Relaxed structures from a DFT study of CHCH(O)CHC adsorbed on Ir(111)

They can include metastable forms and reference structures, such as a clean host or a free molecule. Learned potentials proposed many of the starting structures, and made any amorphous part.

A slab (C4H3Ir96O), relaxed in rev-vdW-DF2 with the first 64 atoms held:
104
Lattice="10.9144 0 0 -5.4572 9.4522 0 0 0 27.5" pbc="T T F"
Ir 1.364 0.788 6
Ir 4.093 0.788 6
Ir 6.822 0.788 6
Ir 9.55 0.788 6
Ir 0 3.151 6
Ir 2.729 3.151 6
Ir 5.457 3.151 6
Ir 8.186 3.151 6
Ir -1.364 5.514 6
Ir 1.364 5.514 6
Ir 4.093 5.514 6
Ir 6.822 5.514 6
Ir -2.729 7.877 6
Ir 0 7.877 6
Ir 2.729 7.877 6
Ir 5.457 7.877 6
Ir 0 0 8.228
Ir 2.729 0 8.228
Ir 5.457 0 8.228
Ir 8.186 0 8.228
Ir -1.364 2.363 8.228
Ir 1.364 2.363 8.228
Ir 4.093 2.363 8.228
Ir 6.822 2.363 8.228
Ir -2.729 4.726 8.228
Ir 0 4.726 8.228
Ir 2.729 4.726 8.228
Ir 5.457 4.726 8.228
Ir -4.093 7.089 8.228
Ir -1.364 7.089 8.228
Ir 1.364 7.089 8.228
Ir 4.093 7.089 8.228
Ir 0 1.575 10.456
Ir 2.729 1.575 10.456
Ir 5.457 1.575 10.456
Ir 8.186 1.575 10.456
Ir -1.364 3.938 10.456
Ir 1.364 3.938 10.456
Ir 4.093 3.938 10.456
Ir 6.822 3.938 10.456
Ir -2.729 6.301 10.456
Ir 0 6.301 10.456
Ir 2.729 6.301 10.456
Ir 5.457 6.301 10.456
Ir -4.093 8.665 10.456
Ir -1.364 8.665 10.456
Ir 1.364 8.665 10.456
Ir 4.093 8.665 10.456
Ir 1.364 0.788 12.684
Ir 4.093 0.788 12.684
Ir 6.822 0.788 12.684
Ir 9.55 0.788 12.684
Ir 0 3.151 12.684
Ir 2.729 3.151 12.684
Ir 5.457 3.151 12.684
Ir 8.186 3.151 12.684
Ir -1.364 5.514 12.684
Ir 1.364 5.514 12.684
Ir 4.093 5.514 12.684
Ir 6.822 5.514 12.684
Ir -2.729 7.877 12.684
Ir 0 7.877 12.684
Ir 2.729 7.877 12.684
Ir 5.457 7.877 12.684
Ir -1.357 2.362 14.883
Ir 1.376 2.356 14.891
Ir 4.095 2.364 14.897
Ir 6.82 2.369 14.894
Ir -2.715 4.736 14.905
Ir 0.011 4.723 14.882
Ir 2.734 4.744 14.904
Ir 5.458 4.732 14.895
Ir -4.083 7.084 14.912
Ir -1.365 7.083 14.889
Ir 1.367 7.091 14.929
Ir 4.082 7.077 14.909
Ir -2.696 9.43 14.928
Ir 0.014 9.431 14.947
Ir 2.731 9.439 14.898
Ir 5.467 9.433 14.896
Ir 0.012 1.558 17.077
Ir 2.746 1.567 17.082
Ir 5.451 1.634 17.071
Ir 8.217 1.6 17.057
Ir -1.352 3.879 17.064
Ir 1.387 3.868 17.056
Ir 6.829 3.947 17.083
Ir 4.098 3.954 17.093
Ir 0.055 6.181 17.148
Ir 5.436 6.29 17.093
Ir -4.108 8.678 17.084
Ir 4.127 8.659 17.073
Ir 1.415 8.772 17.099
Ir -2.775 6.269 17.186
Ir -1.339 8.697 17.2
Ir 2.696 6.329 17.29
C -1.344 6.963 18.375
C 1.226 6.421 18.827
O 1.399 8.836 19.083
C -0.813 7.856 19.322
H 1.295 5.556 19.504
C 0.725 7.705 19.558
H -1.414 8.352 20.09
H 0.917 7.641 20.649

A slab (C4H3Ir96O), relaxed in rev-vdW-DF2 with the first 64 atoms held:
104
Lattice="10.9144 0 0 -5.4572 9.4522 0 0 0 27.5" pbc="T T F"
Ir 1.364 0.788 6
Ir 4.093 0.788 6
Ir 6.822 0.788 6
Ir 9.55 0.788 6
Ir 0 3.151 6
Ir 2.729 3.151 6
Ir 5.457 3.151 6
Ir 8.186 3.151 6
Ir -1.364 5.514 6
Ir 1.364 5.514 6
Ir 4.093 5.514 6
Ir 6.822 5.514 6
Ir -2.729 7.877 6
Ir 0 7.877 6
Ir 2.729 7.877 6
Ir 5.457 7.877 6
Ir 0 0 8.228
Ir 2.729 0 8.228
Ir 5.457 0 8.228
Ir 8.186 0 8.228
Ir -1.364 2.363 8.228
Ir 1.364 2.363 8.228
Ir 4.093 2.363 8.228
Ir 6.822 2.363 8.228
Ir -2.729 4.726 8.228
Ir 0 4.726 8.228
Ir 2.729 4.726 8.228
Ir 5.457 4.726 8.228
Ir -4.093 7.089 8.228
Ir -1.364 7.089 8.228
Ir 1.364 7.089 8.228
Ir 4.093 7.089 8.228
Ir 0 1.575 10.456
Ir 2.729 1.575 10.456
Ir 5.457 1.575 10.456
Ir 8.186 1.575 10.456
Ir -1.364 3.938 10.456
Ir 1.364 3.938 10.456
Ir 4.093 3.938 10.456
Ir 6.822 3.938 10.456
Ir -2.729 6.301 10.456
Ir 0 6.301 10.456
Ir 2.729 6.301 10.456
Ir 5.457 6.301 10.456
Ir -4.093 8.665 10.456
Ir -1.364 8.665 10.456
Ir 1.364 8.665 10.456
Ir 4.093 8.665 10.456
Ir 1.364 0.788 12.684
Ir 4.093 0.788 12.684
Ir 6.822 0.788 12.684
Ir 9.55 0.788 12.684
Ir 0 3.151 12.684
Ir 2.729 3.151 12.684
Ir 5.457 3.151 12.684
Ir 8.186 3.151 12.684
Ir -1.364 5.514 12.684
Ir 1.364 5.514 12.684
Ir 4.093 5.514 12.684
Ir 6.822 5.514 12.684
Ir -2.729 7.877 12.684
Ir 0 7.877 12.684
Ir 2.729 7.877 12.684
Ir 5.457 7.877 12.684
Ir 1.379 2.331 14.936
Ir 4.07 2.34 14.929
Ir 6.816 2.344 14.893
Ir 9.549 2.347 14.882
Ir 0.001 4.72 14.893
Ir 2.728 4.728 14.896
Ir 5.452 4.72 14.885
Ir 8.186 4.724 14.889
Ir -4.082 7.101 14.912
Ir -1.356 7.099 14.903
Ir 1.371 7.09 14.89
Ir 4.109 7.102 14.911
Ir -5.456 9.45 14.889
Ir -2.724 9.442 14.93
Ir -0.005 9.442 14.9
Ir 2.74 9.444 14.912
Ir -0.023 1.646 17.129
Ir 5.48 1.562 17.073
Ir 8.148 1.592 17.071
Ir -1.357 3.925 17.073
Ir 4.104 3.946 17.071
Ir 6.818 3.918 17.074
Ir 1.359 3.968 17.073
Ir -2.705 6.212 17.052
Ir 5.464 6.238 17.073
Ir 0.028 6.285 17.082
Ir 2.745 6.307 17.085
Ir 1.37 8.647 17.085
Ir 2.732 1.633 17.155
Ir -4.043 8.533 17.236
Ir -1.317 8.654 17.198
Ir 4.081 8.652 17.198
C -0.042 0.151 18.415
C -2.496 8.522 18.821
O 2.591 1.471 19.137
C -4.566 9.095 19.34
H -2.46 7.593 19.414
C 2.318 0.213 19.626
H 6.069 8.242 19.969
H 2.559 0.191 20.706

A slab (C4H3Ir96O), relaxed in rev-vdW-DF2 with the first 64 atoms held:
104
Lattice="10.9144 0 0 -5.4572 9.4522 0 0 0 27.5" pbc="T T F"
Ir 1.364 0.788 6
Ir 4.093 0.788 6
Ir 6.822 0.788 6
Ir 9.55 0.788 6
Ir 0 3.151 6
Ir 2.729 3.151 6
Ir 5.457 3.151 6
Ir 8.186 3.151 6
Ir -1.364 5.514 6
Ir 1.364 5.514 6
Ir 4.093 5.514 6
Ir 6.822 5.514 6
Ir -2.729 7.877 6
Ir 0 7.877 6
Ir 2.729 7.877 6
Ir 5.457 7.877 6
Ir 0 0 8.228
Ir 2.729 0 8.228
Ir 5.457 0 8.228
Ir 8.186 0 8.228
Ir -1.364 2.363 8.228
Ir 1.364 2.363 8.228
Ir 4.093 2.363 8.228
Ir 6.822 2.363 8.228
Ir -2.729 4.726 8.228
Ir 0 4.726 8.228
Ir 2.729 4.726 8.228
Ir 5.457 4.726 8.228
Ir -4.093 7.089 8.228
Ir -1.364 7.089 8.228
Ir 1.364 7.089 8.228
Ir 4.093 7.089 8.228
Ir 0 1.575 10.456
Ir 2.729 1.575 10.456
Ir 5.457 1.575 10.456
Ir 8.186 1.575 10.456
Ir -1.364 3.938 10.456
Ir 1.364 3.938 10.456
Ir 4.093 3.938 10.456
Ir 6.822 3.938 10.456
Ir -2.729 6.301 10.456
Ir 0 6.301 10.456
Ir 2.729 6.301 10.456
Ir 5.457 6.301 10.456
Ir -4.093 8.665 10.456
Ir -1.364 8.665 10.456
Ir 1.364 8.665 10.456
Ir 4.093 8.665 10.456
Ir 1.364 0.788 12.684
Ir 4.093 0.788 12.684
Ir 6.822 0.788 12.684
Ir 9.55 0.788 12.684
Ir 0 3.151 12.684
Ir 2.729 3.151 12.684
Ir 5.457 3.151 12.684
Ir 8.186 3.151 12.684
Ir -1.364 5.514 12.684
Ir 1.364 5.514 12.684
Ir 4.093 5.514 12.684
Ir 6.822 5.514 12.684
Ir -2.729 7.877 12.684
Ir 0 7.877 12.684
Ir 2.729 7.877 12.684
Ir 5.457 7.877 12.684
Ir 2.735 0.005 14.896
Ir 10.899 0.002 14.897
Ir -1.354 2.368 14.908
Ir 1.363 2.376 14.892
Ir 4.096 2.36 14.897
Ir 6.832 2.356 14.897
Ir -2.708 4.72 14.907
Ir 0.007 4.715 14.879
Ir 2.724 4.727 14.914
Ir 5.458 4.723 14.902
Ir -1.365 7.091 14.886
Ir 1.378 7.071 14.92
Ir 4.081 7.077 14.897
Ir 6.818 7.088 14.889
Ir 0.028 9.43 14.935
Ir 2.704 9.427 14.95
Ir -0.057 6.361 17.05
Ir 0.013 1.541 17.076
Ir 2.727 1.581 17.084
Ir 5.472 1.579 17.083
Ir 8.201 1.596 17.087
Ir 4.134 3.903 17.079
Ir 6.845 3.928 17.086
Ir -2.768 6.324 17.064
Ir 5.489 6.3 17.073
Ir -4.089 8.668 17.077
Ir -1.4 8.691 17.065
Ir 4.13 8.671 17.074
Ir -1.374 3.929 17.227
Ir 1.422 3.906 17.182
Ir 2.82 6.285 17.229
Ir 1.361 8.65 17.236
C 0.091 4.79 18.393
C 2.57 6.261 19.096
C 0.075 6.014 19.166
O 1.211 8.21 19.204
C 1.297 6.842 19.634
H -0.84 6.24 19.726
H 3.306 5.874 19.815
H 1.3 6.897 20.741

A slab (C4H3Ir96O), relaxed in rev-vdW-DF2 with the first 64 atoms held:
104
Lattice="10.9144 0 0 -5.4572 9.4522 0 0 0 27.5" pbc="T T F"
Ir 1.364 0.788 6
Ir 4.093 0.788 6
Ir 6.822 0.788 6
Ir 9.55 0.788 6
Ir 0 3.151 6
Ir 2.729 3.151 6
Ir 5.457 3.151 6
Ir 8.186 3.151 6
Ir -1.364 5.514 6
Ir 1.364 5.514 6
Ir 4.093 5.514 6
Ir 6.822 5.514 6
Ir -2.729 7.877 6
Ir 0 7.877 6
Ir 2.729 7.877 6
Ir 5.457 7.877 6
Ir 0 0 8.228
Ir 2.729 0 8.228
Ir 5.457 0 8.228
Ir 8.186 0 8.228
Ir -1.364 2.363 8.228
Ir 1.364 2.363 8.228
Ir 4.093 2.363 8.228
Ir 6.822 2.363 8.228
Ir -2.729 4.726 8.228
Ir 0 4.726 8.228
Ir 2.729 4.726 8.228
Ir 5.457 4.726 8.228
Ir -4.093 7.089 8.228
Ir -1.364 7.089 8.228
Ir 1.364 7.089 8.228
Ir 4.093 7.089 8.228
Ir 0 1.575 10.456
Ir 2.729 1.575 10.456
Ir 5.457 1.575 10.456
Ir 8.186 1.575 10.456
Ir -1.364 3.938 10.456
Ir 1.364 3.938 10.456
Ir 4.093 3.938 10.456
Ir 6.822 3.938 10.456
Ir -2.729 6.301 10.456
Ir 0 6.301 10.456
Ir 2.729 6.301 10.456
Ir 5.457 6.301 10.456
Ir -4.093 8.665 10.456
Ir -1.364 8.665 10.456
Ir 1.364 8.665 10.456
Ir 4.093 8.665 10.456
Ir 1.364 0.788 12.684
Ir 4.093 0.788 12.684
Ir 6.822 0.788 12.684
Ir 9.55 0.788 12.684
Ir 0 3.151 12.684
Ir 2.729 3.151 12.684
Ir 5.457 3.151 12.684
Ir 8.186 3.151 12.684
Ir -1.364 5.514 12.684
Ir 1.364 5.514 12.684
Ir 4.093 5.514 12.684
Ir 6.822 5.514 12.684
Ir -2.729 7.877 12.684
Ir 0 7.877 12.684
Ir 2.729 7.877 12.684
Ir 5.457 7.877 12.684
Ir 0.006 0.004 14.885
Ir -1.363 2.373 14.89
Ir 1.367 2.373 14.893
Ir 4.11 2.353 14.912
Ir 6.821 2.353 14.905
Ir -2.708 4.731 14.9
Ir 2.733 4.734 14.894
Ir 5.472 4.723 14.887
Ir 0.01 4.758 14.921
Ir -4.077 7.09 14.9
Ir -1.354 7.086 14.89
Ir 1.36 7.109 14.924
Ir 4.097 7.09 14.895
Ir -2.723 9.45 14.896
Ir 0.004 9.432 14.912
Ir 2.721 9.439 14.913
Ir 0.009 1.582 17.073
Ir 2.723 1.595 17.075
Ir 5.457 1.57 17.107
Ir 8.219 1.59 17.062
Ir -1.338 3.909 17.078
Ir 1.391 3.923 17.082
Ir 4.118 3.932 17.076
Ir 6.838 3.934 17.078
Ir 2.803 6.264 17.064
Ir 5.481 6.287 17.081
Ir -4.13 8.692 17.066
Ir -1.422 8.72 17.105
Ir 4.139 8.663 17.073
Ir -2.791 6.264 17.175
Ir 0.063 6.254 17.289
Ir 1.459 8.704 17.289
C -1.45 7.053 18.377
C 1.048 7.281 18.779
O 6.322 0.092 19.076
C -1.201 8.174 19.223
H 1.862 6.801 19.35
C 0.259 8.331 19.592
H -1.973 8.588 19.877
H 0.417 8.31 20.686

A slab (C4H3Ir96O), relaxed in rev-vdW-DF2 with the first 64 atoms held:
104
Lattice="10.9144 0 0 -5.4572 9.4522 0 0 0 27.5" pbc="T T F"
Ir 1.364 0.788 6
Ir 4.093 0.788 6
Ir 6.822 0.788 6
Ir 9.55 0.788 6
Ir 0 3.151 6
Ir 2.729 3.151 6
Ir 5.457 3.151 6
Ir 8.186 3.151 6
Ir -1.364 5.514 6
Ir 1.364 5.514 6
Ir 4.093 5.514 6
Ir 6.822 5.514 6
Ir -2.729 7.877 6
Ir 0 7.877 6
Ir 2.729 7.877 6
Ir 5.457 7.877 6
Ir 0 0 8.228
Ir 2.729 0 8.228
Ir 5.457 0 8.228
Ir 8.186 0 8.228
Ir -1.364 2.363 8.228
Ir 1.364 2.363 8.228
Ir 4.093 2.363 8.228
Ir 6.822 2.363 8.228
Ir -2.729 4.726 8.228
Ir 0 4.726 8.228
Ir 2.729 4.726 8.228
Ir 5.457 4.726 8.228
Ir -4.093 7.089 8.228
Ir -1.364 7.089 8.228
Ir 1.364 7.089 8.228
Ir 4.093 7.089 8.228
Ir 0 1.575 10.456
Ir 2.729 1.575 10.456
Ir 5.457 1.575 10.456
Ir 8.186 1.575 10.456
Ir -1.364 3.938 10.456
Ir 1.364 3.938 10.456
Ir 4.093 3.938 10.456
Ir 6.822 3.938 10.456
Ir -2.729 6.301 10.456
Ir 0 6.301 10.456
Ir 2.729 6.301 10.456
Ir 5.457 6.301 10.456
Ir -4.093 8.665 10.456
Ir -1.364 8.665 10.456
Ir 1.364 8.665 10.456
Ir 4.093 8.665 10.456
Ir 1.364 0.788 12.684
Ir 4.093 0.788 12.684
Ir 6.822 0.788 12.684
Ir 9.55 0.788 12.684
Ir 0 3.151 12.684
Ir 2.729 3.151 12.684
Ir 5.457 3.151 12.684
Ir 8.186 3.151 12.684
Ir -1.364 5.514 12.684
Ir 1.364 5.514 12.684
Ir 4.093 5.514 12.684
Ir 6.822 5.514 12.684
Ir -2.729 7.877 12.684
Ir 0 7.877 12.684
Ir 2.729 7.877 12.684
Ir 5.457 7.877 12.684
Ir 5.466 0.008 14.895
Ir 8.191 0.01 14.9
Ir 4.088 2.341 14.947
Ir 1.365 2.356 14.898
Ir 6.803 2.354 14.911
Ir 9.542 2.363 14.901
Ir -0.01 4.725 14.887
Ir 2.735 4.724 14.89
Ir 5.465 4.724 14.9
Ir 8.178 4.732 14.896
Ir -4.071 7.097 14.91
Ir -1.365 7.08 14.886
Ir 1.367 7.094 14.892
Ir 4.11 7.095 14.896
Ir -5.428 9.445 14.928
Ir -2.71 9.448 14.928
Ir -0.053 1.604 17.069
Ir 8.167 1.581 17.085
Ir 2.674 1.687 17.096
Ir 6.813 3.933 17.08
Ir -1.383 3.955 17.074
Ir 1.344 3.969 17.06
Ir 4.116 3.966 17.081
Ir 0.057 6.266 17.069
Ir 2.751 6.298 17.074
Ir 5.438 6.296 17.085
Ir 1.437 8.643 17.066
Ir 4.114 8.668 17.084
Ir -2.723 6.262 17.196
Ir -1.235 8.601 17.178
Ir -4.131 8.751 17.239
Ir 5.405 1.526 17.259
C -2.641 7.819 18.41
C 4.589 0.327 18.826
O 2.61 1.712 19.083
C -3.145 8.759 19.324
H -0.072 9.437 19.505
C 3.234 0.55 19.557
H -3.884 8.516 20.095
H 3.383 0.682 20.649
